Relaxed structures: amorphous SiO2/HfO2 with an oxide layer of 75% Cs and 25% Mo

Each slab has the added oxide between SiO2 below and HfO2 above. Learned potentials melted, quenched and relaxed it. DFT then relaxed only its middle, for up to 12 steps.

A slab (Cs6Hf24Mo2O105Si24), relaxed in r2SCAN:
161
Lattice="10.5 0 0 0 10.5 0 0 0 31" pbc="T T F"
O 3.771 7.743 5.454
O 9.585 5.311 5.557
O 9.933 0.17 5.732
O 9.465 2.635 5.681
O 1.26 6.575 5.731
O 5.697 9.625 5.735
O 1.648 9.165 5.832
O 7.476 1.032 6.095
O 9.752 8.157 6.111
O 6.062 6.858 6.225
Si 2.315 7.725 6.15
Si 5.131 8.196 6.241
Si 10.224 6.617 6.296
Si 9.016 1.282 6.448
O 4.958 1.707 6.431
Si 0.182 9.459 6.448
Si 9.757 3.975 6.486
Si 6.038 0.501 6.557
O 5.662 4.224 6.8
O 0.708 3.971 7.203
Si 4.71 3.021 7.369
O 3.136 3.356 7.397
Si 5.891 5.716 7.399
O 8.655 4.036 7.674
O 2.402 7.455 7.76
O 4.741 8.423 7.812
O 9.818 6.382 7.867
O 0.458 9.829 8.024
O 6.136 0.165 8.117
O 9.345 1.273 8.069
Si 1.774 3.389 8.268
O 4.539 5.926 8.291
O 7.151 5.95 8.388
Si 8.667 5.42 8.508
Si 3.788 7.325 8.567
O 1.317 1.88 8.699
Si 0.189 0.711 8.858
O 5.104 2.772 8.914
O 1.737 4.379 9.559
Si 6.259 10.311 9.708
O 9.105 5.56 10.054
O 3.582 7.478 10.137
O 7.473 9.316 10.203
O 0.173 8.02 10.265
O 4.926 9.651 10.349
O 10.372 0.189 10.358
Si 5.527 2.572 10.438
O 6.443 1.221 10.498
Si 9.895 6.724 10.909
O 2.241 9.941 10.893
O 6.503 3.734 11.031
Si 0.681 9.39 10.969
Si 4.569 8.273 11.146
Si 1.808 4.746 11.17
O 4.208 2.525 11.35
O 5.979 7.509 11.421
Cs 9.511 2.886 11.475
O 0.586 5.8 11.561
Si 7.353 8.399 11.59
O 3.284 5.136 11.704
O 8.689 7.463 11.746
O 1.804 3.382 12.055
Si 3.556 3.583 12.471
O 3.717 8.54 12.509
Si 2.481 9.599 12.506
O 0.88 9.085 12.6
Si 6.468 3.911 12.666
O 8.845 0.631 12.874
O 7.04 9.323 12.89
O 7.587 5.052 13.038
O 5 4.262 13.163
O 7.084 2.546 13.326
Mo 7.275 0.643 13.61
O 2.691 0.142 13.693
O 5.265 0.69 13.764
O 3.337 2.662 13.859
Si 3.837 1.182 14.307
Mo 8.109 5.445 14.796
O 8.776 7.042 14.922
O 7.652 0.424 15.258
O 9.273 4.277 15.342
O 6.708 5.382 15.841
Cs 0.211 8.989 15.787
O 3.746 1.148 15.93
Cs 3.572 4.601 16.247
Cs 6.438 8.462 16.379
Cs 9.994 1.765 17.197
Hf 3.661 0.989 17.925
O 1.947 10.417 18.108
O 1.53 3.507 18.216
O 8.866 9.371 18.163
Cs 8.659 4.939 18.301
O 4.89 10.006 18.296
O 4.47 2.764 18.636
O 6.413 5.645 19.731
O 0.287 6.071 19.696
O 10.408 0.654 19.91
Hf 1.385 4.393 19.853
Hf 5.282 4.029 19.979
O 3.422 5.235 20.027
Hf 8.845 9.673 19.98
Hf 1.627 9.939 20.033
O 3.415 0.632 20.055
O 7.017 2.912 20.099
O 6.879 10.428 20.217
Hf 4.955 9.645 20.275
O 3.044 8.484 20.436
O 10.098 3.466 20.468
O 0.187 8.713 20.713
O 8.324 7.867 20.793
O 5.384 7.933 21.153
O 1.877 3.024 21.375
Hf 6.899 6.574 21.41
Hf 3.513 6.706 21.415
Hf 10.23 6.854 21.381
Hf 6.802 1.561 21.451
Hf 10.479 1.899 21.478
O 5.016 2.9 21.631
Hf 3.366 1.823 21.663
O 1.649 0.469 21.949
O 8.681 0.84 21.93
O 5.071 0.352 21.989
O 5.128 5.566 22.045
O 8.656 5.659 22.029
O 1.635 6.016 21.977
O 3.39 1.66 23.636
O 6.888 1.662 23.639
O 10.384 1.661 23.642
O 3.391 6.913 23.652
O 6.892 6.915 23.653
O 10.389 6.912 23.652
O 3.39 4.387 23.835
O 6.889 4.389 23.841
O 10.39 4.386 23.84
O 3.389 9.633 23.839
O 6.889 9.634 23.846
O 10.388 9.635 23.839
Hf 5.138 0.249 24.124
Hf 1.639 0.251 24.122
Hf 8.638 0.252 24.128
Hf 1.64 5.503 24.133
Hf 5.139 5.504 24.132
Hf 8.64 5.505 24.134
Hf 3.389 2.913 25.221
Hf 6.887 2.913 25.224
Hf 10.388 2.915 25.226
Hf 3.388 8.168 25.236
Hf 6.889 8.166 25.239
Hf 10.389 8.168 25.235
O 1.64 1.622 25.591
O 5.137 1.62 25.593
O 8.635 1.621 25.599
O 1.639 6.874 25.606
O 5.14 6.872 25.608
O 8.642 6.874 25.609
O 1.64 4.062 25.654
O 5.136 4.061 25.653
O 8.638 4.062 25.654
O 1.639 9.318 25.657
O 5.135 9.315 25.66
O 8.64 9.317 25.66

A slab (Cs6Hf24Mo2O105Si24), relaxed in r2SCAN:
161
Lattice="10.5 0 0 0 10.5 0 0 0 31" pbc="T T F"
O 0.125 0.099 5.439
O 0.422 7.996 5.497
O 2.744 9.601 5.646
O 8.546 9.056 5.743
O 8.246 1.367 5.864
Si 1.164 9.407 5.905
O 7.656 3.997 6.048
O 8.871 6.288 6.006
Si 9.131 0.048 6.146
Si 9.46 7.758 6.226
O 4.395 0.877 6.596
O 6.388 6.367 6.583
O 4.925 8.612 6.661
Si 7.702 5.45 6.782
Si 3.871 9.848 6.831
Si 7.792 2.586 6.853
O 3.899 6.18 7.303
Si 5.206 7.167 7.344
O 3.931 3.467 7.407
O 6.352 2.299 7.507
O 1.158 9.436 7.516
Si 4.771 2.083 7.639
O 9.299 10.493 7.775
O 9.624 7.905 7.862
O 8.867 2.793 8.064
Si 3.706 4.853 8.239
Si 10.282 9.322 8.323
O 7.91 5.144 8.388
O 3.472 9.816 8.419
O 2.251 5.004 8.938
O 5.641 7.363 8.909
O 4.45 1.598 9.152
Si 8.786 3.986 9.175
O 10.211 4.718 9.243
O 4.879 4.917 9.385
Si 3.808 0.242 9.694
Si 1.124 4.36 9.881
O 0.205 9.327 9.854
O 1.192 2.722 10.022
Si 5.386 6.292 10.106
O 4.956 10.078 10.579
O 2.576 0.606 10.661
O 8.349 3.443 10.65
O 6.724 6.06 11.008
Si 1.484 1.661 11.219
O 4.207 6.714 11.159
O 1.242 5.04 11.328
Si 0.25 9.531 11.44
O 0.263 0.662 11.683
O 9.373 8.814 11.915
O 6.587 8.836 11.951
Si 5.342 9.871 12.108
O 1.505 8.869 12.196
Si 8.668 3.372 12.279
O 1.982 2.542 12.498
O 10.213 3.543 12.598
Si 6.928 5.914 12.612
Si 1.467 4.143 12.679
Si 3.898 6.119 12.652
Si 8 8.658 12.71
O 3.184 4.691 12.761
O 5.932 0.657 12.932
O 7.676 4.521 12.944
O 4.061 9.406 12.926
O 8.152 1.974 13.002
O 5.441 5.936 13.313
O 7.861 7.116 13.255
Si 2.622 8.765 13.414
O 3.054 7.176 13.531
Si 7.31 0.824 13.804
O 8.054 9.85 13.815
O 1.161 4.762 14.165
Cs 4.862 3.218 14.511
Cs 0.184 1.162 14.85
O 2.173 9.43 14.758
O 7.026 1.14 15.348
Mo 1.101 5.183 15.961
O 1.027 6.898 15.958
O 9.979 4.206 16.142
Cs 8.421 7.178 16.294
O 2.678 4.604 16.404
Cs 3.667 0.417 16.597
Cs 4.155 7.129 16.724
O 9.08 9.967 16.735
O 6.482 4.527 16.858
Hf 7.593 0.39 17.267
O 8.265 2.407 17.736
O 6.284 9.4 17.717
O 5.737 1.954 17.757
O 0.855 2.25 17.864
Hf 9.969 3.581 18.043
Mo 6.651 3.377 18.126
O 0.616 5.307 18.073
Cs 0.841 9.155 18.256
O 7.869 0.117 19.433
O 8.096 4.334 19.358
O 2.969 0.63 19.46
O 5.559 4.096 19.453
O 5.323 7.258 19.546
O 2.556 7.098 19.562
O 7.91 7.338 19.639
O 2.774 3.875 19.705
Hf 6.617 8.971 19.65
Hf 1.626 2.051 19.751
Hf 1.491 5.469 19.955
O 0.143 3.626 20.074
Hf 6.507 5.781 20.146
O 0.081 1.055 20.375
O 5.069 9.373 20.822
O 10.175 9.059 20.945
O 10.304 5.895 21.032
Hf 8.998 0.286 21.132
Hf 3.77 7.464 21.104
Hf 3.863 0.407 21.235
O 5.049 2.051 21.238
Hf 9.066 4.002 21.243
Hf 4.086 3.757 21.262
Hf 9.149 7.52 21.288
O 5.081 5.613 21.492
O 8.219 2.224 21.617
O 2.503 2.174 21.695
O 7.798 5.598 21.718
O 2.559 5.657 21.715
O 2.712 9.113 21.726
O 7.682 9.089 21.669
O 3.743 0.396 23.337
O 8.996 0.398 23.349
O 3.744 3.903 23.342
O 8.995 3.9 23.35
O 3.743 7.396 23.339
O 8.996 7.394 23.349
O 1.217 0.396 23.535
O 6.468 0.397 23.539
O 1.214 3.9 23.529
O 6.469 3.898 23.539
O 1.213 7.394 23.535
O 6.467 7.398 23.541
Hf 2.333 2.149 23.817
Hf 7.586 2.147 23.829
Hf 2.334 5.647 23.822
Hf 7.586 5.649 23.833
Hf 2.331 9.145 23.819
Hf 7.584 9.148 23.831
Hf 4.994 0.396 24.924
Hf 10.251 0.396 24.93
Hf 4.997 3.898 24.927
Hf 10.252 3.897 24.931
Hf 4.993 7.397 24.927
Hf 10.249 7.395 24.933
O 0.898 2.149 25.346
O 3.701 2.148 25.291
O 8.955 2.147 25.304
O 3.699 5.656 25.3
O 8.953 5.653 25.31
O 3.7 9.149 25.292
O 8.957 9.149 25.302
O 6.142 2.147 25.351
O 0.898 5.642 25.353
O 6.141 5.646 25.355
O 0.899 9.144 25.352
O 6.142 9.148 25.355

A slab (Cs6Hf24Mo2O105Si24), relaxed in r2SCAN:
161
Lattice="10.5 0 0 0 10.5 0 0 0 31" pbc="T T F"
O 7.008 1.477 5.47
O 7.602 4.289 5.503
O 7.91 9.407 5.556
O 3.692 1.853 5.671
O 8.846 6.849 5.729
O 3.615 4.779 5.771
O 2.352 7.379 5.846
O 5.194 10.15 5.874
O 0.074 8.82 6.079
Si 6.789 10.482 6.115
Si 7.038 2.917 6.24
O 2.514 9.981 6.172
Si 9.007 8.393 6.281
Si 3.836 0.393 6.424
Si 3.943 3.288 6.425
Si 7.943 5.652 6.376
Si 2.973 6.073 6.593
Si 1.629 8.667 6.567
O 6.534 6.389 6.688
O 5.534 3.272 6.781
O 1.665 5.462 7.345
O 8.116 2.613 7.406
O 4.109 6.675 7.599
O 2.869 3.189 7.655
O 8.678 5.124 7.74
O 6.96 10.434 7.735
O 8.649 8.45 7.88
O 3.984 0.674 8.03
O 0.127 3.354 7.958
Si 5.672 6.67 8.019
Si 1.584 4.051 8.123
O 1.655 8.47 8.193
Si 9.042 3.619 8.254
O 6.181 8.06 8.715
Si 7.398 9.168 8.656
O 5.913 5.393 8.987
Si 4.641 0.915 9.496
O 6.085 1.732 9.618
O 8.626 3.281 9.733
O 1.654 4.462 9.67
Si 1.035 8.866 9.69
O 10.371 10.052 9.942
O 7.817 9.519 10.141
O 0.364 7.469 10.195
O 3.423 1.646 10.3
O 4.799 10.017 10.301
Si 7.386 2.428 10.37
O 4.26 3.993 10.431
Si 5.639 4.816 10.501
O 2.282 9.291 10.62
Si 9.015 10.319 10.872
O 8.315 1.296 11.094
O 6.714 3.724 11.121
Si 1.745 4.826 11.219
Si 3.584 2.851 11.353
Si 3.697 9.468 11.384
O 5.46 5.934 11.636
O 2.769 6.019 11.57
Si 10.405 6.892 11.634
O 0.286 5.324 11.747
O 2.186 3.434 11.939
O 4.219 8.105 12.023
O 8.859 7.218 12.065
Si 4.098 6.526 12.4
O 9.253 9.823 12.383
O 3.607 -0.001 12.639
O 4.511 2.456 12.61
O 0.503 7.844 12.847
Si 9.43 8.386 13.166
Si 4.515 1.069 13.492
O 4.129 6.202 13.933
O 5.942 0.684 13.969
Cs 6.588 4.388 14.276
O 8.951 8.35 14.641
Cs 6.014 8.448 14.733
O 3.507 1.385 14.81
O 0.977 10.409 14.794
Cs 8.602 1.119 14.918
Cs 1.141 6.909 15.513
Mo 2.34 0.28 15.73
O 3.112 9.285 16.143
O 7.888 3.346 16.969
O 1.875 1.195 17.215
O 7.427 9.065 17.34
O 9.806 10.447 17.338
Cs 4.48 3.215 17.817
O 9.586 7.421 18.038
Mo 8.925 9.109 18.146
Cs 4.083 7.282 18.27
O 10.427 3.126 18.747
Hf 0.502 1.122 18.805
O 6.782 1.511 18.834
Hf 8.234 2.989 18.75
O 0.587 9.629 19.413
O 7.962 4.952 19.575
O 9.226 1.218 19.775
O 2.639 4.874 19.851
O 8.406 8.805 19.897
Hf 9.083 6.563 19.963
O 5.128 9.317 20.068
O 5.27 5.291 20.18
O 1.657 1.769 20.26
O 4.388 1.837 20.278
Hf 5.941 0.631 20.367
O 0.104 5.577 20.354
Hf 1.025 3.833 20.459
O 2.466 7.74 21.015
O 7.453 2.928 21.115
Hf 0.935 9.054 21.221
Hf 6.729 4.853 21.339
Hf 3.708 5.199 21.515
O 7.599 6.8 21.484
O 7.434 0.097 21.726
Hf 8.917 1.687 21.713
O 9.98 7.704 21.738
Hf 4.019 8.812 21.681
Hf 3.154 1.657 21.755
O 2.402 10.245 21.848
Hf 8.188 8.751 21.948
O 10.211 3.213 22.026
O 2.449 3.577 22.005
O 5.121 3.851 22.236
O 4.812 7.007 22.221
O 10.036 10.379 22.181
O 4.842 0.191 22.259
O 3.672 1.803 23.831
O 8.921 1.786 23.831
O 3.672 5.297 23.825
O 8.921 5.287 23.826
O 3.671 8.805 23.828
O 8.921 8.79 23.829
O 0.951 1.796 24.027
O 6.201 1.794 24.024
O 0.951 5.294 24.027
O 6.201 5.294 24.021
O 0.949 8.799 24.028
O 6.201 8.797 24.023
Hf 5.084 0.046 24.314
Hf 10.335 0.046 24.315
Hf 5.085 3.545 24.31
Hf 10.337 3.543 24.312
Hf 5.089 7.046 24.306
Hf 10.339 7.043 24.312
Hf 2.421 1.799 25.418
Hf 7.67 1.789 25.415
Hf 2.426 5.296 25.413
Hf 7.674 5.289 25.411
Hf 2.423 8.8 25.415
Hf 7.672 8.79 25.414
O 6.524 0.042 25.841
O 8.966 0.034 25.789
O 1.274 0.051 25.844
O 3.717 0.05 25.788
O 1.276 3.548 25.843
O 6.525 3.542 25.838
O 8.966 3.538 25.784
O 3.719 3.552 25.787
O 1.281 7.048 25.838
O 3.722 7.049 25.779
O 6.528 7.043 25.835
O 8.971 7.033 25.784

A slab (Cs6Hf24Mo2O105Si24), relaxed in r2SCAN:
161
Lattice="10.5 0 0 0 10.5 0 0 0 31" pbc="T T F"
O 0.666 5.363 5.418
O 9.705 2.914 5.5
O 2.442 7.147 5.788
O 10.183 0.298 5.927
O 4.953 0.424 5.859
O 7.594 1.298 5.939
O 0.193 8.203 6.025
O 2.316 9.972 6.025
Si 10.303 4.247 6.234
Si 0.956 6.766 6.242
Si 9.18 1.547 6.277
O 4.221 5.457 6.267
O 5.508 2.968 6.394
Si 6.073 1.426 6.541
O 6.653 5.391 6.532
O 4.506 8.368 6.487
Si 0.749 9.684 6.49
Si 3.874 9.891 6.562
O 9.153 5.271 6.693
Si 3.725 6.947 6.724
Si 5.353 4.503 6.911
Si 7.882 5.614 7.537
O 0.578 3.699 7.555
O 0.909 6.389 7.841
O 9.308 1.839 7.875
O 6.154 0.969 8.107
O 0.769 9.697 8.124
O 3.804 10.355 8.126
O 7.91 7.113 8.188
O 3.369 6.848 8.32
O 5.13 4.514 8.532
Si 10.492 2.656 8.651
O 7.689 4.542 8.758
O 1.204 1.643 9.029
Si 2.011 6.292 9.027
Si 4.909 0.551 9.076
Si 0.663 0.128 9.469
Si 6.332 4.632 9.604
O 4.388 1.881 9.839
O 2.233 4.916 9.832
Si 7.633 7.194 9.816
O 10.049 3.498 9.977
O 1.71 7.47 10.043
O 9.725 0.421 10.216
O 6.456 6.114 10.22
O 5.072 10.006 10.264
O 7.105 8.585 10.389
O 8.983 6.841 10.594
O 6.256 3.512 10.747
O 1.434 9.897 10.702
Si 4.953 2.618 11.158
Si 1.516 8.376 11.327
Si 5.781 8.965 11.256
Si 2.599 4.662 11.406
O 3.839 3.67 11.625
Si 10.278 3.672 11.584
O 4.896 7.665 11.588
Si 9.194 0.774 11.74
O 7.609 1.015 11.665
O 1.349 3.818 12.001
Si 9.507 6.73 12.14
O 0.386 7.57 12.13
O 9.863 2.226 12.224
O 9.624 5.034 12.227
O 2.943 6.012 12.171
O 5.263 1.692 12.429
O 2.683 8.584 12.423
Si 3.746 7.357 12.735
O 6.07 9.694 12.655
O 9.573 10.09 12.785
Si 6.56 0.74 12.922
Cs 6.465 5.404 13.164
Cs 2.26 0.949 13.268
O 8.672 7.351 13.345
O 4.253 7.204 14.183
O 7.097 0.978 14.361
Mo 9.413 9.211 14.588
O 0.354 8.331 14.812
O 9.875 0.184 15.328
O 4.642 4.348 15.316
O 7.385 4.337 15.824
Cs 10.225 5.573 15.954
O 8.308 8.551 15.967
Mo 5.848 4.864 16.427
Cs 3.019 7.863 16.638
O 5.799 6.673 16.729
Cs 7.778 1.392 17.08
Cs 2.828 2.51 17.073
Hf 7.185 7.901 17.529
O 5.775 9.416 17.688
O 5.45 3.992 17.931
O 2.032 5.307 17.876
O 8.186 6.178 18.203
O 1.037 1.534 19.363
O 7.148 8.484 19.487
O 7.329 3.425 19.636
O 3.49 8.789 19.589
O 0.477 9.063 19.558
Hf 5.38 9.776 19.612
O 3.571 3.493 19.665
O 0.07 4.16 19.681
Hf 2.054 4.948 19.706
Hf 8.69 4.977 19.809
O 3.824 0.756 19.919
Hf 5.439 4.455 19.947
Hf 1.921 10.374 20.058
O 4.083 5.95 20.218
O 6.409 0.76 20.37
O 6.792 5.782 20.661
O 1.659 6.603 20.824
O 9.206 6.589 20.853
O 9.174 1.226 21.029
Hf 0.226 2.437 21.045
Hf 0.137 7.983 21.136
Hf 7.494 2.146 21.236
Hf 3.479 7.595 21.166
Hf 7.396 7.624 21.242
Hf 3.473 2.272 21.258
O 5.413 8.595 21.502
O 5.378 3.324 21.62
O 1.827 1.101 21.676
O 1.958 3.678 21.653
O 8.937 3.745 21.687
O 1.959 8.982 21.73
O 8.896 8.915 21.755
O 0.18 2.459 23.345
O 3.683 2.457 23.34
O 7.181 2.461 23.339
O 0.188 7.71 23.326
O 3.683 7.708 23.337
O 7.182 7.71 23.33
O 0.188 4.985 23.529
O 3.685 4.984 23.53
O 7.186 4.988 23.528
O 0.186 10.239 23.523
O 3.687 10.236 23.536
O 7.184 10.238 23.531
Hf 1.936 3.869 23.823
Hf 5.435 3.871 23.819
Hf 8.934 3.873 23.824
Hf 1.935 9.122 23.815
Hf 5.436 9.122 23.821
Hf 8.935 9.125 23.809
Hf 0.184 1.204 24.925
Hf 3.686 1.208 24.925
Hf 7.185 1.209 24.923
Hf 0.188 6.462 24.913
Hf 3.687 6.455 24.92
Hf 7.186 6.46 24.916
O 1.931 0.059 25.344
O 8.937 0.061 25.341
O 1.935 2.501 25.299
O 5.433 2.502 25.294
O 8.928 2.505 25.301
O 1.938 5.311 25.345
O 5.436 5.309 25.343
O 8.937 5.316 25.343
O 1.93 7.753 25.29
O 5.439 7.75 25.293
O 8.937 7.756 25.28
O 5.438 0.059 25.351

A slab (Cs6Hf24Mo2O105Si24), relaxed in r2SCAN:
161
Lattice="10.5 0 0 0 10.5 0 0 0 31" pbc="T T F"
O 9.567 7.525 5.373
O 6.724 8.22 5.351
O 1.742 6.793 5.828
O 4.538 7.1 5.872
Si 8.147 7.855 6.141
Si 5.357 8.448 6.29
Si 0.199 6.823 6.351
O 7.968 3.675 6.521
O 10.166 5.298 6.6
Si 3.17 6.574 6.601
O 4.016 9.436 6.632
O 6.979 1.038 6.813
O 5.403 3.307 6.801
O 3.407 5.007 6.852
O 8.493 9.266 6.923
O 7.877 6.436 6.985
Si 6.842 2.643 7.149
Si 8.683 5.002 7.207
O 6.141 8.973 7.647
Si 7.304 10.127 7.634
Si 4.506 4.257 7.768
O 0.11 7.643 7.753
O 3.148 7.397 8.005
Si 3.329 9.028 8.08
O 1.824 9.548 8.33
O 5.345 5.358 8.681
O 6.963 2.756 8.759
O 3.683 3.305 8.779
O 8.854 4.557 8.78
Si 0.592 8.653 8.917
O 7.638 0.006 9.161
O 9.391 1.949 9.406
O 4.172 9.455 9.396
O 10.077 9.801 9.4
Si 8.331 3.188 9.497
Si 9.037 0.417 9.902
O 0.843 7.632 10.165
Si 5.327 5.814 10.265
Si 3.461 3.519 10.364
O 1.973 4.159 10.526
O 4.459 7.137 10.579
Si 4.328 8.74 10.835
O 6.782 6.109 10.917
O 7.802 3.441 10.993
O 4.567 4.557 10.991
O 3.54 2.171 11.259
O 8.953 0.436 11.482
O 9.181 7.014 11.632
Si 0.286 7.251 11.638
O 5.63 9.32 11.595
O 3.003 8.965 11.72
O 10.156 3.844 11.826
Si 1.169 4.319 11.915
O 1.604 0.613 12.18
O 1.082 5.924 12.244
Si 7.733 6.517 12.184
Si 8.645 3.673 12.346
Si 2.63 1.805 12.572
O 0.613 8.504 12.594
Si 1.817 9.572 12.687
O 1.931 3.275 12.959
O 8.062 5.09 12.979
Si 8.825 0.676 13.114
O 7.005 7.694 13.078
Si 6.311 9.231 13.082
O 8.526 2.359 13.263
O 7.353 10.417 13.359
O 3.591 1.206 13.73
Cs 5.809 2.928 13.869
O 10.009 0.247 14.003
O 5.074 9.446 14.145
Cs 3.463 6.672 14.185
O 2.427 9.486 14.184
Si 3.759 10.332 14.684
O 5.508 5.218 15.485
O 3.673 0.053 16.224
O 4.154 2.843 16.17
Cs 0.637 3.68 16.488
Mo 4.515 4.48 16.761
O 3.06 5.47 16.758
Cs 0.489 10.285 16.811
O 8.174 10.138 17.116
O 8.708 2.284 17.414
Cs 8.133 5.908 17.418
O 5.951 1.188 17.535
Hf 3.846 1.314 18.035
Mo 7.657 1.018 18.056
O 5.61 4.394 18.145
O 2.489 2.714 18.237
Cs 5.542 8.484 18.383
O 3.313 10.375 19.328
O 3.378 7.441 19.627
O 7.87 7.571 19.616
O 7.87 10.443 19.643
O 4.625 2.037 19.671
O 7.427 2.369 19.741
O 0.258 2.404 19.845
O 0.312 4.886 19.752
O 0.392 7.662 19.805
O 0.394 10.151 19.884
O 7.488 4.877 19.989
Hf 2.007 3.654 20.083
O 3.86 4.636 20.053
Hf 5.734 3.711 20.286
Hf 2.083 8.788 20.259
Hf 9.242 8.815 20.312
Hf 9.154 3.599 20.354
O 5.608 7.364 21.227
Hf 3.884 6.339 21.296
Hf 7.346 6.444 21.341
Hf 4.051 0.931 21.369
Hf 0.432 1.036 21.355
Hf 7.353 1.015 21.441
O 2.291 2.146 21.355
Hf 0.411 6.266 21.4
O 9.12 2.168 21.729
O 5.68 10.247 21.736
O 5.738 2.291 21.777
O 2.014 4.898 21.787
O 2.109 7.465 21.791
O 9.188 7.46 21.788
O 2.275 10.169 21.817
O 9.272 4.896 21.864
O 5.697 4.965 21.863
O 9.134 10.166 21.863
O 0.422 0.831 23.507
O 3.933 0.833 23.504
O 7.427 0.838 23.504
O 0.43 6.081 23.499
O 3.925 6.083 23.502
O 7.426 6.086 23.499
O 0.427 3.552 23.695
O 3.926 3.554 23.692
O 7.426 3.559 23.699
O 0.425 8.804 23.697
O 3.926 8.805 23.701
O 7.425 8.809 23.695
Hf 2.177 4.67 23.983
Hf 5.675 4.672 23.982
Hf 9.178 4.67 23.982
Hf 2.175 9.918 23.987
Hf 5.676 9.924 23.989
Hf 9.175 9.924 23.988
Hf 0.426 2.085 25.09
Hf 3.927 2.086 25.086
Hf 7.426 2.086 25.091
Hf 0.425 7.331 25.085
Hf 3.925 7.333 25.088
Hf 7.425 7.336 25.084
O 2.178 0.789 25.457
O 5.68 0.791 25.465
O 9.173 0.79 25.465
O 2.177 3.231 25.512
O 5.674 3.234 25.511
O 9.177 3.233 25.514
O 2.176 6.037 25.457
O 5.675 6.04 25.456
O 9.178 6.04 25.453
O 2.173 8.48 25.516
O 5.676 8.482 25.514
O 9.174 8.481 25.512

A slab (Cs6Hf24Mo2O105Si24), relaxed in r2SCAN:
161
Lattice="10.5 0 0 0 10.5 0 0 0 31" pbc="T T F"
O 8.241 4.316 5.394
O 5.349 4.508 5.526
O 0.232 5.026 5.513
O 10.277 2.437 5.915
O 2.716 5.594 5.927
O 0.695 7.567 5.983
Si 9.689 3.949 6.099
Si 6.854 4.629 6.208
O 0.072 10.287 6.162
Si 1.188 6.043 6.33
O 2.595 9.152 6.342
O 8.18 1.117 6.355
Si 3.985 4.705 6.452
O 5.634 1.477 6.575
Si 0.996 9.025 6.65
Si 9.772 1.103 6.713
O 3.477 3.138 6.69
O 6.851 6.189 6.718
O 5.046 8.304 7.155
Si 7.044 1.832 7.27
Si 4.295 1.884 7.387
O 6.988 3.467 7.36
Si 3.743 9.258 7.491
O 3.729 0.395 7.705
O 9.613 4.097 7.726
O 4.532 5.652 7.702
Si 5.669 6.847 7.657
O 0.929 5.877 7.941
O 0.747 9.041 8.26
O 9.845 1.242 8.365
O 7.288 1.22 8.766
O 4.702 2.615 8.772
Si 10.188 5.199 8.765
O 3.22 8.6 8.884
O 8.946 6.193 9.049
O 2.12 2.114 9.107
O 6.398 7.083 9.082
Si 8.682 1.301 9.582
Si 1.714 8.859 9.555
Si 3.519 2.729 9.826
Si 7.613 6.363 9.915
O 0.319 4.569 10.069
O 8.727 2.776 10.251
O 3.029 4.143 10.441
O 7.12 4.903 10.394
Si 1.868 1.336 10.54
O 1.438 7.584 10.496
O 1.542 10.258 10.456
O 8.662 0.207 10.789
O 3.471 1.557 10.983
Si 1.479 4.126 11.08
Si 7.863 3.712 11.239
O 7.873 7.279 11.209
O 1.131 2.518 11.456
Cs 4.877 7.344 11.728
O 6.642 2.955 11.978
O 6.251 9.925 11.98
O 1.57 5.342 12.143
Si 1.311 7.006 12.059
Si 7.748 10.337 12.175
O 8.93 4.361 12.299
O 10.253 7.165 12.435
Si 8.695 7.486 12.603
O 2.322 7.72 13.016
O 8.522 9.056 12.982
O 7.942 1.123 13.235
Cs 3.683 10.428 13.391
Si 6.844 2.362 13.516
O 8.133 6.394 13.725
Si 8.661 4.77 13.884
O 5.614 1.848 14.341
O 7.497 3.693 14.29
O 9.83 4.755 14.974
O 1.115 2.947 15.175
Cs 2.135 6.183 15.352
Cs 6.857 10.107 15.711
O 2.337 0.262 15.968
Cs 3.981 3.005 16.477
Mo 0.076 3.199 16.515
O 8.691 2.934 16.736
Cs 8.858 6.818 16.795
O 3.993 8.801 16.899
Mo 2.559 9.674 17.25
O 0.595 1.825 17.537
O 0.674 4.59 17.481
O 1.201 8.497 17.516
O 6.464 1.715 17.599
Si 7.358 3.074 17.642
O 6.597 4.504 17.587
O 2.564 0.064 18.868
O 7.673 3.035 19.274
O 2.27 3.162 19.363
O 2.189 6.532 19.373
O 10.164 6.575 19.417
O 7.464 6.732 19.381
O 7.564 9.988 19.355
O 5.097 3.118 19.547
O 4.989 6.654 19.457
O 5.07 10.075 19.485
O 10.467 10.1 19.527
O 10.252 3.144 19.596
Hf 6.224 4.969 19.634
Hf 0.903 8.186 19.634
Hf 6.294 1.269 19.674
Hf 0.977 1.483 19.658
Hf 1.034 4.833 19.736
Hf 6.307 8.375 19.91
Hf 3.63 3.13 20.933
Hf 3.584 6.604 20.913
O 2.474 8.515 20.877
Hf 8.934 10.106 20.925
Hf 3.656 10.185 20.947
Hf 8.862 3.104 21
Hf 8.827 6.591 20.967
O 2.447 1.319 21.1
O 7.727 1.338 21.123
O 7.681 4.836 21.074
O 2.458 4.856 21.218
O 7.715 8.374 21.324
O 4.995 1.34 21.391
O 10.237 1.365 21.392
O 4.965 4.916 21.372
O 10.227 4.911 21.416
O 10.235 8.298 21.37
O 4.962 8.365 21.443
O 3.834 3.121 23.075
O 9.084 3.114 23.075
O 3.833 6.616 23.074
O 9.083 6.618 23.074
O 3.832 10.114 23.073
O 9.082 10.117 23.076
O 1.114 3.115 23.271
O 6.362 3.116 23.272
O 1.112 6.612 23.271
O 6.362 6.617 23.27
O 1.11 10.114 23.271
O 6.363 10.117 23.271
Hf 5.25 1.365 23.555
Hf 10.499 1.366 23.557
Hf 5.248 4.867 23.558
Hf 10.498 4.863 23.558
Hf 5.248 8.367 23.556
Hf 10.498 8.363 23.557
Hf 2.586 3.115 24.661
Hf 7.836 3.115 24.661
Hf 2.586 6.613 24.661
Hf 7.834 6.616 24.66
Hf 2.585 10.114 24.658
Hf 7.836 10.116 24.662
O 3.882 1.367 25.026
O 9.133 1.369 25.032
O 3.882 4.869 25.033
O 9.13 4.867 25.029
O 3.883 8.365 25.031
O 9.133 8.366 25.033
O 1.441 1.365 25.084
O 6.69 1.365 25.086
O 1.439 4.864 25.087
O 6.689 4.867 25.085
O 1.441 8.364 25.081
O 6.691 8.368 25.084
